Relaxed structures: P63/mmc MnTe(11-20) on I41/a ZrGeO4(112)

1 cell of MnTe(11-20) on 1 of ZrGeO4(112), with [0001] along [11-1]; the film is strained by −3.3% and −4.1% in the plane and +3.3% along its normal. The learned potential PET-MAD placed the film on the substrate, for up to three pairs of terminations. DFT then relaxed up to 6 Å on each side of the interface, with the rest of the substrate held and the rest of the film rigid, and the same atoms of each slab alone.

The interface (14 Ge, 22 Mn, 56 O, 22 Te and 14 Zr atoms), relaxed in r2SCAN+rVV10:
128
Lattice="6.3002 0 0 0 6.8852 0 0 0 57.6" pbc="T T F"
O 2.781 5.825 7.14
O 4.797 3.3 7.407
O 2.564 1.797 7.595
O 5.276 0.251 7.759
Ge 4.366 1.778 8.133
O 0.514 4.761 8.103
Zr 4.368 5.178 8.181
Ge 1.464 3.248 8.341
Zr 1.405 6.76 8.255
O 0.6 1.878 8.991
O 2.828 3.955 9.165
O 3.119 6.642 9.425
O 4.497 2.036 9.928
O 4.802 4.833 10.302
O 0.571 6.582 10.282
O 0.93 3.618 10.919
Zr 6.295 1.692 11.08
Zr 3.206 3.439 11.148
Ge 0.026 5.118 11.125
Ge 3.18 0.02 11.156
O 2.242 1.506 11.324
O 4.744 0.342 11.913
O 2.653 5.379 11.877
O 4.983 3.117 12.261
O 0.144 5.487 12.855
O 0.373 1.398 13.206
O 2.476 3.233 13.253
O 2.829 0.21 13.794
Zr 5.076 0 13.998
Ge 1.926 1.721 13.998
Ge 5.076 3.443 13.998
Zr 1.926 5.164 13.998
O 4.172 4.954 14.201
O 4.526 1.931 14.743
O 0.329 3.766 14.789
O 0.558 6.562 15.141
O 2.025 2.045 15.738
O 2.254 4.841 16.089
O 4.357 6.675 16.136
O 4.71 3.652 16.677
Ge 0.657 0 16.881
Zr 3.807 1.721 16.881
Zr 0.657 3.443 16.881
Ge 3.807 5.164 16.881
O 6.053 1.512 17.084
O 0.107 5.374 17.626
O 2.21 0.323 17.673
O 2.439 3.119 18.024
O 3.906 5.487 18.621
O 4.135 1.398 18.973
O 6.238 3.233 19.019
O 0.291 0.21 19.561
Zr 2.538 0 19.764
Ge 5.688 1.721 19.764
Ge 2.538 3.443 19.764
Zr 5.688 5.164 19.764
O 1.635 4.954 19.968
O 1.988 1.931 20.509
O 4.091 3.766 20.556
O 4.32 6.562 20.907
O 5.801 2.058 21.496
O 6.031 4.859 21.862
O 1.829 6.67 21.927
O 2.176 3.664 22.459
Zr 4.438 3.436 22.634
Ge 4.394 6.871 22.638
Zr 1.279 1.729 22.655
Ge 1.269 5.172 22.694
O 3.515 1.508 22.846
O 5.954 0.339 23.4
O 3.88 5.354 23.384
O 6.238 3.148 23.772
O 1.391 5.527 24.448
O 1.597 1.323 24.787
O 3.682 3.196 24.767
O 4.034 0.163 25.334
Zr 6.187 0.096 25.486
Ge 0.074 3.533 25.508
Zr 3.193 5.04 25.533
Ge 3.154 1.692 25.573
O 5.408 5.009 25.698
O 5.686 2.078 26.217
O 1.587 3.798 26.36
O 3.194 1.75 27.286
Te 0.624 0.082 28.312
Mn 4.953 2.15 28.285
Mn 1.833 2.784 28.329
Te 3.812 4.801 28.438
Mn 2.166 5.845 30.543
Te 3.682 1.296 30.604
Te 0.505 3.576 30.568
Mn 5.32 5.931 30.556
Te 0.589 0.125 32.688
Mn 5.277 2.41 32.7
Mn 2.13 2.473 32.689
Te 3.735 4.76 32.694
Te 3.718 1.322 34.823
Te 0.568 3.562 34.825
Mn 2.143 5.883 34.824
Mn 5.292 5.885 34.825
Mn 2.143 2.441 36.949
Mn 5.292 2.442 36.95
Te 3.718 4.764 36.948
Te 0.568 0.119 36.95
Te 3.718 1.322 39.073
Te 0.568 3.562 39.075
Mn 2.143 5.883 39.074
Mn 5.292 5.885 39.075
Te 0.568 0.119 41.2
Mn 2.143 2.441 41.199
Mn 5.292 2.442 41.2
Te 3.718 4.764 41.198
Te 3.718 1.322 43.323
Te 0.568 3.562 43.325
Mn 2.143 5.883 43.324
Mn 5.292 5.885 43.325
Mn 2.141 2.443 45.416
Mn 5.29 2.441 45.419
Te 0.569 0.117 45.604
Te 3.719 4.764 45.602
Te 3.72 1.228 47.61
Te 0.567 3.655 47.612
Mn 2.14 5.886 48.096
Mn 5.292 5.884 48.117
Mn 2.143 2.441 49.543
Mn 5.292 2.441 49.547
Te 0.571 0.313 50.345
Te 3.717 4.571 50.342

The strained slab of P63/mmc MnTe(11-20) alone (22 Mn and 22 Te atoms), relaxed in r2SCAN+rVV10:
44
Lattice="6.3002 0 0 0 6.8852 0 0 0 35.84" pbc="T T F"
Te 0.589 0.356 6.837
Te 3.738 4.557 6.838
Mn 2.163 2.457 7.586
Mn 5.312 2.456 7.585
Mn 2.164 5.897 8.911
Mn 5.315 5.902 8.907
Te 3.737 1.233 9.443
Te 0.586 3.679 9.443
Te 0.586 0.145 11.44
Te 3.736 4.767 11.439
Mn 2.16 2.456 11.607
Mn 5.311 2.456 11.607
Te 3.736 1.334 13.669
Te 0.585 3.575 13.671
Mn 2.161 5.896 13.669
Mn 5.31 5.897 13.67
Te 0.585 0.132 15.796
Mn 2.161 2.454 15.795
Mn 5.31 2.455 15.795
Te 3.736 4.777 15.794
Te 3.736 1.334 17.919
Te 0.585 3.575 17.921
Mn 2.161 5.896 17.919
Mn 5.31 5.897 17.92
Te 0.585 0.132 20.046
Mn 2.161 2.454 20.044
Mn 5.31 2.455 20.045
Te 3.736 4.777 20.044
Te 3.736 1.334 22.169
Te 0.585 3.575 22.171
Mn 2.161 5.896 22.169
Mn 5.31 5.897 22.17
Mn 2.159 2.455 24.262
Mn 5.308 2.454 24.264
Te 0.587 0.13 24.449
Te 3.736 4.776 24.447
Te 3.738 1.241 26.455
Te 0.585 3.668 26.457
Mn 2.158 5.899 26.942
Mn 5.31 5.896 26.962
Mn 2.161 2.454 28.389
Mn 5.31 2.453 28.393
Te 0.589 0.325 29.191
Te 3.734 4.583 29.188
